Relaxed surfaces of UTeO5 (Pbcm)

Miller indices refer to the conventional cell with roughly a = 5.4 Å, b = 10.2 Å, c = 7.9 Å. A slab's termination, or an adsorbate's site, needn't be the most stable one. Unless it was free, the lattice is the bulk crystal's, which may come from another functional.

A (100) slab (40 O, 8 Te and 8 U atoms), relaxed in r2SCAN+D3(BJ) with the first 24 atoms held:
56
Lattice="7.7999 0 0 0 10.1669 0 0 0 24.6877" pbc="T T F"
O 4.077 1.053 10.496
O 7.622 1.053 10.496
O 0.178 4.031 10.496
O 3.722 4.031 10.496
O 1.95 6.245 10.989
O 5.85 9.006 10.989
O 1.95 2.176 11.116
O 5.85 2.908 11.116
O 5.85 5.962 11.344
O 1.95 9.288 11.344
Te 0 2.542 11.675
Te 3.9 2.542 11.675
Te 0 7.625 13.013
Te 3.9 7.625 13.013
O 5.85 0.879 13.343
O 1.95 4.205 13.343
O 1.95 7.259 13.572
O 5.85 7.991 13.572
O 1.95 1.161 13.699
O 5.85 3.922 13.699
O 4.077 6.136 14.192
O 7.622 6.136 14.192
O 0.178 9.114 14.192
O 3.722 9.114 14.192
Te 0 7.625 7.715
Te 3.9 7.625 7.715
O 5.85 0.874 8.083
O 1.95 4.209 8.083
O 1.95 7.171 8.062
O 5.85 8.079 8.062
O 1.95 1.097 8.367
O 5.85 3.986 8.367
O 4.111 6.191 8.906
O 7.589 6.191 8.906
O 0.211 9.059 8.906
O 3.689 9.059 8.906
U 1.95 5.2 9.541
U 5.85 10.05 9.541
U 1.95 0.164 9.865
U 5.85 4.92 9.865
U 1.95 5.247 14.823
U 5.85 10.003 14.823
U 1.95 0.117 15.147
U 5.85 4.967 15.147
O 4.111 1.108 15.782
O 7.589 1.108 15.782
O 0.211 3.976 15.782
O 3.689 3.976 15.782
O 1.95 6.181 16.321
O 5.85 9.07 16.321
O 1.95 2.088 16.626
O 5.85 2.996 16.626
O 5.85 5.958 16.605
O 1.95 9.293 16.605
Te 0 2.542 16.972
Te 3.9 2.542 16.972

A (100) slab (60 O, 12 Te and 12 U atoms), relaxed in r2SCAN+D3(BJ) with the first 36 atoms held:
84
Lattice="7.7999 0 0 0 10.1669 0 0 0 29.9908" pbc="T T F"
O 5.85 5.962 11.344
O 1.95 9.288 11.344
Te 0 2.542 11.675
Te 3.9 2.542 11.675
Te 0 7.625 13.013
Te 3.9 7.625 13.013
O 5.85 0.879 13.343
O 1.95 4.205 13.343
O 1.95 7.259 13.572
O 5.85 7.991 13.572
O 1.95 1.161 13.699
O 5.85 3.922 13.699
O 4.077 6.136 14.192
O 7.622 6.136 14.192
O 0.178 9.114 14.192
O 3.722 9.114 14.192
U 1.95 5.225 14.83
U 5.85 10.025 14.83
U 1.95 0.142 15.161
U 5.85 4.942 15.161
O 4.077 1.053 15.799
O 7.622 1.053 15.799
O 0.178 4.031 15.799
O 3.722 4.031 15.799
O 1.95 6.245 16.292
O 5.85 9.006 16.292
O 1.95 2.176 16.419
O 5.85 2.908 16.419
O 5.85 5.962 16.647
O 1.95 9.288 16.647
Te 0 2.542 16.978
Te 3.9 2.542 16.978
Te 0 7.625 18.316
Te 3.9 7.625 18.316
O 5.85 0.879 18.646
O 1.95 4.205 18.646
Te 0 7.625 7.689
Te 3.9 7.625 7.689
O 1.95 7.145 8.015
O 5.85 8.105 8.015
O 5.85 0.912 8.077
O 1.95 4.171 8.077
O 1.95 1.111 8.378
O 5.85 3.972 8.378
O 4.124 6.188 8.875
O 7.576 6.188 8.875
O 0.224 9.062 8.875
O 3.676 9.062 8.875
U 1.95 5.197 9.509
U 5.85 10.053 9.509
U 1.95 0.165 9.867
U 5.85 4.918 9.867
O 4.08 1.039 10.515
O 7.62 1.039 10.515
O 0.18 4.045 10.515
O 3.72 4.045 10.515
O 1.95 6.297 10.91
O 5.85 8.954 10.91
O 1.95 2.194 11.112
O 5.85 2.89 11.112
O 1.95 7.277 18.879
O 5.85 7.973 18.879
O 1.95 1.213 19.081
O 5.85 3.87 19.081
O 4.08 6.122 19.476
O 7.62 6.122 19.476
O 0.18 9.128 19.476
O 3.72 9.128 19.476
U 1.95 5.249 20.124
U 5.85 10.002 20.124
U 1.95 0.113 20.482
U 5.85 4.97 20.482
O 4.124 1.105 21.116
O 7.576 1.105 21.116
O 0.224 3.979 21.116
O 3.676 3.979 21.116
O 1.95 6.195 21.613
O 5.85 9.056 21.613
O 5.85 5.996 21.914
O 1.95 9.255 21.914
O 1.95 2.062 21.976
O 5.85 3.022 21.976
Te 0 2.542 22.301
Te 3.9 2.542 22.301
